Relaxed crystal structures

CoPd2Se2 (Ibam), relaxed in r2SCAN:
{"group": "Ibam", "cell": {"a": 6.036, "b": 10.613, "c": 5}, "sites": [["Co", "4a", 0, 0, 0.25], ["Pd", "8j", 0.122, 0.3869, 0], ["Se", "8j", 0.2122, 0.141, 0]]}

CoPd2Se2 (Ibam), relaxed in PBEsol:
{"group": "Ibam", "cell": {"a": 5.915, "b": 10.453, "c": 4.954}, "sites": [["Co", "4a", 0, 0, 0.25], ["Pd", "8j", 0.1238, 0.3877, 0], ["Se", "8j", 0.2092, 0.1429, 0]]}

CoPd7Se8 (P-4), relaxed in r2SCAN:
{"group": "P-4", "cell": {"a": 6.738, "c": 6.967}, "sites": [["Co", "1a", 0, 0, 0], ["Pd", "1b", 0, 0, 0.5], ["Pd", "2g", 0, 0.5, 0.7513], ["Pd", "4h", 0.4701, 0.2569, 0.7516], ["Se", "4h", 0.1897, 0.2992, 0.9799], ["Se", "4h", 0.1949, 0.3076, 0.5223]]}

Pd7RhSe8 (P-4), relaxed in r2SCAN:
{"group": "P-4", "cell": {"a": 6.802, "c": 6.925}, "sites": [["Rh", "1a", 0, 0, 0], ["Pd", "1b", 0, 0, 0.5], ["Pd", "2g", 0, 0.5, 0.75], ["Pd", "4h", 0.4678, 0.2597, 0.7508], ["Se", "4h", 0.1926, 0.3068, 0.9796], ["Se", "4h", 0.1936, 0.3077, 0.5206]]}

CoPd5Se4 (I222), relaxed in r2SCAN:
{"group": "I222", "cell": {"a": 6.164, "b": 10.528, "c": 5.188}, "sites": [["Co", "2a", 0, 0, 0], ["Pd", "2c", 0, 0, 0.5], ["Pd", "8k", 0.1237, 0.3859, 0.2369], ["Se", "8k", 0.2275, 0.1448, 0.2134]]}

FePd2Se2 (Ibam), relaxed in r2SCAN:
{"group": "Ibam", "cell": {"a": 6.147, "b": 10.887, "c": 4.985}, "sites": [["Fe", "4a", 0, 0, 0.25], ["Pd", "8j", 0.1248, 0.3907, 0], ["Se", "8j", 0.2184, 0.1453, 0]]}

FePd2Se2 (Ibam), relaxed in PBEsol:
{"group": "Ibam", "cell": {"a": 5.857, "b": 10.432, "c": 5.02}, "sites": [["Fe", "4a", 0, 0, 0.25], ["Pd", "8j", 0.121, 0.3888, 0], ["Se", "8j", 0.2036, 0.1443, 0]]}

Pd3RhSe4 (P2/m), relaxed in r2SCAN:
{"group": "P2/m", "cell": {"a": 6.82, "b": 6.75, "c": 6.89, "beta": 91.03}, "sites": [["Pd", "1a", 0, 0, 0], ["Pd", "1h", 0.5, 0.5, 0.5], ["Pd", "2m", 0.23, 0, 0.5264], ["Pd", "2n", 0.0392, 0.5, 0.238], ["Rh", "2j", 0.5, 0.2076, 0], ["Se", "4o", 0.1959, 0.2268, 0.8058], ["Se", "4o", 0.313, 0.2639, 0.2975]]}

CoPd3Se (P21), relaxed in r2SCAN:
{"group": "P2_1", "cell": {"a": 5.276, "b": 5.088, "c": 5.673, "beta": 90.49}, "sites": [["Co", "2a", 1.008, 0.374, 0.9167], ["Pd", "2a", 0.5604, 0.6319, 0.9123], ["Pd", "2a", 0.3667, 0.2469, 0.5924], ["Pd", "2a", 0.1169, 0.7592, 0.6241], ["Se", "2a", 0.7518, 0.0395, 0.7537]]}

NiPd3Se (P21), relaxed in r2SCAN:
{"group": "P2_1", "cell": {"a": 5.217, "b": 5.084, "c": 5.596, "beta": 91.09}, "sites": [["Ni", "2a", 0.9998, 0.372, 0.9161], ["Pd", "2a", 0.5578, 0.6258, 0.9092], ["Pd", "2a", 0.3683, 0.2417, 0.5932], ["Pd", "2a", 0.1216, 0.757, 0.6205], ["Se", "2a", 0.7614, 0.0347, 0.7625]]}

Ni2Pd5Se4 (P21212), relaxed in r2SCAN:
{"group": "P2_12_12", "cell": {"a": 6.864, "b": 10.25, "c": 5.196}, "sites": [["Pd", "2a", 0, 0, 0.17], ["Pd", "4c", 0.0873, 0.2266, 0.4971], ["Ni", "4c", 0.1295, 0.6321, 0.8341], ["Pd", "4c", 0.1764, 0.4212, 0.1446], ["Se", "2a", 0, 0, 0.6722], ["Se", "2b", 0, 0.5, 0.5302], ["Se", "4c", 0.1717, 0.7727, 0.1661]]}

NiPd6Se4 (P21), relaxed in r2SCAN:
{"group": "P2_1", "cell": {"a": 6.936, "b": 10.3, "c": 5.274, "beta": 90.05}, "sites": [["Ni", "2a", 0.8813, 0.632, 0.8403], ["Pd", "2a", 0.7493, -0.0008, 0.1735], ["Pd", "2a", 0.8451, 0.2244, 0.4887], ["Pd", "2a", 0.6758, 0.7716, 0.5054], ["Pd", "2a", 0.6234, 0.3671, 0.8324], ["Pd", "2a", 0.9362, 0.4247, 0.1491], ["Pd", "2a", 0.5725, 0.5862, 0.1438], ["Se", "2a", 0.746, 0.0005, 0.6747], ["Se", "2a", 0.7558, 0.5096, 0.5147], ["Se", "2a", 0.9257, 0.7761, 0.1676], ["Se", "2a", 0.5768, 0.2212, 0.1837]]}

NiPd6Se4 (P21212), relaxed in r2SCAN:
{"group": "P2_12_12", "cell": {"a": 6.94, "b": 10.104, "c": 5.389}, "sites": [["Ni", "2a", 0, 0, 0.2042], ["Pd", "4c", 0.1001, 0.23, 0.4889], ["Pd", "4c", 0.1191, 0.636, 0.8415], ["Pd", "4c", 0.2004, 0.426, 0.1476], ["Se", "2a", 0, 0, 0.6426], ["Se", "2b", 0, 0.5, 0.5002], ["Se", "4c", 0.1611, 0.7898, 0.184]]}

NiPd4Se (Cmmm), relaxed in PBEsol:
{"group": "Cmmm", "cell": {"a": 3.888, "b": 23.821, "c": 3.904}, "sites": [["Ni", "2a", 0, 0, 0], ["Ni", "2c", 0.5, 0, 0.5], ["Pd", "4j", 0, 0.072, 0.5], ["Pd", "4i", 0, 0.4273, 0], ["Se", "4i", 0, 0.1408, 0], ["Pd", "4j", 0, 0.206, 0.5], ["Pd", "4i", 0, 0.2914, 0]]}
